Relaxed crystal structures

Sn17Ge6 (I-43m), relaxed in r2SCAN:
{"group": "I-43m", "cell": {"a": 11.733}, "sites": [["Sn", "2a", 0, 0, 0], ["Sn", "8c", 0.3608, 0.3608, 0.3608], ["Sn", "24g", 0.4118, 0.4118, 0.1335], ["Ge", "12d", 0.25, 0.5, 0]]}

Li2Ge2Te3 (R-3m), relaxed in r2SCAN:
{"group": "R-3m", "cell": {"a": 4.374, "c": 31.946}, "sites": [["Li", "6c", 0, 0, 0.139], ["Ge", "6c", 0, 0, 0.3854], ["Te", "3a", 0, 0, 0], ["Te", "6c", 0, 0, 0.2276]]}

ZnGe3Sb2 (P-421m), relaxed in r2SCAN:
{"group": "P-42_1m", "cell": {"a": 5.645, "c": 10.33}, "sites": [["Zn", "2a", 0, 0, 0], ["Ge", "2b", 0, 0, 0.5], ["Sb", "4e", 0.1782, 0.6782, 0.1495], ["Ge", "4e", 0.3407, 0.8407, 0.3736]]}

RbGe3As3 (Pnma), relaxed in r2SCAN:
{"group": "Pnma", "cell": {"a": 10.243, "b": 3.816, "c": 20.473}, "sites": [["Rb", "4c", 0.215, 0.25, 0.0623], ["Ge", "4c", 0.6383, 0.25, 0.1595], ["Ge", "4c", 0.8302, 0.25, 0.0854], ["Ge", "4c", 0.8648, 0.75, 0.2513], ["As", "4c", -0.05, 0.75, 0.137], ["As", "4c", 0.7179, 0.25, 0.271], ["As", "4c", 0.4894, 0.75, 0.1453]]}

Ba3Ge4As6 (C2/m), relaxed in r2SCANh:
{"group": "C2/m", "cell": {"a": 7.048, "b": 12.604, "c": 9.075, "beta": 103.81}, "sites": [["Ba", "2b", 0, 0.5, 0], ["Ba", "4h", 0, 0.656, 0.5], ["Ge", "8j", 0.045, 0.1647, 0.1404], ["As", "4i", 0.2065, 0, 0.2479], ["As", "8j", 0.2504, 0.3186, 0.239]]}

Sn8Ge3Si (P-4), relaxed in r2SCAN:
{"group": "P-4", "cell": {"a": 5.921, "c": 10.819}, "sites": [["Si", "1a", 0, 0, 0], ["Ge", "1c", 0.5, 0.5, 0], ["Ge", "1b", 0, 0, 0.5], ["Ge", "1d", 0.5, 0.5, 0.5], ["Sn", "4h", 0.1678, 0.6732, 0.1336], ["Sn", "4h", 0.3296, 0.8301, 0.3641]]}

RbSnGe2As3 (Pnma), relaxed in r2SCAN:
{"group": "Pnma", "cell": {"a": 10.332, "b": 3.914, "c": 20.407}, "sites": [["Rb", "4c", 0.2389, 0.25, 0.0532], ["Ge", "4c", 0.3562, 0.25, 0.3355], ["Ge", "4c", 0.3719, 0.25, 0.7477], ["Sn", "4c", 0.4706, 0.25, 0.8728], ["As", "4c", 0.001, 0.25, 0.8545], ["As", "4c", 0.1854, 0.25, 0.4162], ["As", "4c", 0.273, 0.25, 0.2244]]}

SrGe2As2 (P42mc), relaxed in r2SCAN:
{"group": "P4_2mc", "cell": {"a": 7.732, "c": 8.494}, "sites": [["Sr", "2a", 0, 0, 0.25], ["Sr", "2c", 0, 0.5, 0.7256], ["Ge", "4e", 0.3329, 0.5, 0.3828], ["Ge", "4e", 0.1625, 0.5, 0.1387], ["As", "8f", 0.2272, 0.24, -0.0079]]}

KGe2AsTe (P42), relaxed in r2SCAN:
{"group": "P4_2", "cell": {"a": 8.064, "c": 9.022}, "sites": [["K", "2a", 0, 0, 0.255], ["K", "2c", 0, 0.5, 0.7387], ["Ge", "4d", 0.3397, 0.5232, 0.3798], ["Ge", "4d", 0.1622, 0.4901, 0.1498], ["As", "4d", 0.228, 0.2535, -0.0001], ["Te", "4d", 0.2414, 0.76, 0.0013]]}
